Computed properties of Ca2CN2I2 (C2/m)

This crystal was derived from Ba2CN2I2 (C2/m; itself a constructed crystal) by replacing Ba by Ca.

Method
r2SCAN: meta-GGA DFT (VASP), gave the structure
HSE06: hybrid DFT (Quantum ESPRESSO), at the r2SCAN geometry

Computing times, on virtual CPUs of a shared Intel Xeon server
Method | k-points | One run
r2SCAN (VASP) | 6×6×3 | not given
GLLB-SC (GPAW) | 6×6×3 | not given
HSE06 (Quantum ESPRESSO) | 3×3×2 | 3 min on 16 CPUs
PBE0 (Quantum ESPRESSO) | 3×3×2 | 3.3 min on 16 CPUs
HSE06+BSE (VASP) | 6×6×3 | not given
One run is the wall time to compute the 7-atom cell from scratch, at fixed geometry with those k-points, plus any analysis of its bands, orbitals and charges, which differs between methods. The time of a method with +BSE in its name includes its semilocal bands and screening, but not the run whose gap it borrows.

The cell's proportions changed by 39% as it relaxed. Spin-orbit coupling is left out of the properties listed below, though the crystal holds I. The formation energy's elemental references include diamond-cubic C and the I2 molecule. For the thermal conductivity, force constants were fitted to randomly displaced supercells, with k-meshes of their own, for the phonons' Boltzmann equation with three-phonon, four-phonon and isotope scattering. The crystal is perfect, ordered and at its 0 K volume, and conduction and scattering by electrons are left out. With r2SCAN or PBEsol, half of about 90 measured crystals came within a fifth and nine in ten within a factor of 2, not counting the softest and most anharmonic, for which no value is given. Heat that tunnels between modes is added, by Wigner's formula. Where no program gave Born charges under r2SCAN, PBEsol's were used, which in eleven tests changed a value by up to 4%. A learned potential lacks long-range dipole forces, and is typically 10 to 25% from DFT.

Structure
{"space_group": "C2/m (No. 12)", "abc_angstrom": [9.286, 4.13, 9.704], "angles": [90, 95.67, 90], "sites": [["C", "2a", 0, 0, 0], ["N", "4i", 0.8774, 0, 0.0378], ["I", "4i", 0.627, 0, 0.3178], ["Ca", "4i", 0.3096, 0, 0.1581]]}

Properties
Band gap (eV): r2SCAN gives 4.41, HSE06 gives 5.02
Formation energy (eV/atom): r2SCAN gives −1.470
Volume per atom (Å³): r2SCAN gives 26.45
Mean lattice thermal conductivity at 300 K (W/(m K)): r2SCAN gives 3.08

In r2SCAN the valence edge is mainly I p. GLLB-SC in the program GPAW disagrees on the band gap, giving 6.67 eV. Local-orbital vdW-DF-C09 in the program SIESTA disagrees on the volume per atom, giving 24.45 Å³. rMS-RPBEl in the program VASP has no result, as its relaxation didn't settle in 14 steps. Excitons were added by the Bethe-Salpeter equation (HSE06+BSE, in VASP), on PBEsol bands moved rigidly to the gap of HSE06. In tests, such excitons' binding energies lay up to 35% above those of published calculations. The ions are held still. In a polar crystal their screening weakens the real binding, at times severalfold if it is well under 1 eV. The equation's k-mesh and limited bands can put its refractive index 5% off, or 10% near the absorption edge. HSE06's gap is often 1 to 3 eV too narrow in a wide-gap crystal, and about 1 eV in a thin film, which puts the excitons too low by as much, and an index up to 15% too high. In HSE06+BSE, the lowest direct exciton's binding energy is 0.67 eV, the lowest bright exciton's energy is 4.42 eV and the mean refractive index at 589 nm is 2.08. The binding energy counts from the smallest direct gap, and that exciton is dark or weak.

Stability
At 0 K, r2SCAN finds no imaginary vibration at the zone centre.